Relaxed crystal structures

LiCu3N (Pm-3m), relaxed in r2SCAN:
{"group": "Pm-3m", "cell": {"a": 3.859}, "sites": [["Li", "1a", 0, 0, 0], ["N", "1b", 0.5, 0.5, 0.5], ["Cu", "3c", 0, 0.5, 0.5]]}

LiReO3 (Pnna), relaxed in r2SCAN:
{"group": "Pnna", "cell": {"a": 4.763, "b": 4.922, "c": 8.231}, "sites": [["Li", "4c", 0.25, 0, 0.7128], ["Re", "4c", 0.25, 0, 0.0794], ["O", "4d", 0.3899, 0.25, 0.25], ["O", "8e", 0.4023, 0.229, 0.9116]]}

LiReO3 (P2/c), relaxed in r2SCAN:
{"group": "P2/n", "cell": {"a": 8.167, "b": 4.923, "c": 4.968, "beta": 92.52}, "sites": [["Li", "4g", 0.698, 0.1886, 0.0043], ["Re", "4g", 0.0843, 0.293, -0.0152], ["O", "2e", 0.25, 0.3972, 0.25], ["O", "2f", 0.25, 0.1305, 0.75], ["O", "4g", 0.9145, 0.405, 0.2497], ["O", "4g", 0.9119, 0.0827, 0.8199]]}

LiReO3 (Pccn), relaxed in r2SCAN:
{"group": "Pccn", "cell": {"a": 4.593, "b": 8.346, "c": 9.552}, "sites": [["Li", "8e", -0.0012, 0.2382, 0.1337], ["Re", "8e", 0.0036, 0.0778, 0.3854], ["O", "4c", 0.25, 0.25, 0.3031], ["O", "4d", 0.25, 0.75, 0.0506], ["O", "8e", 0.2508, 0.0946, 0.5506], ["O", "8e", 0.247, 0.5729, 0.2911]]}
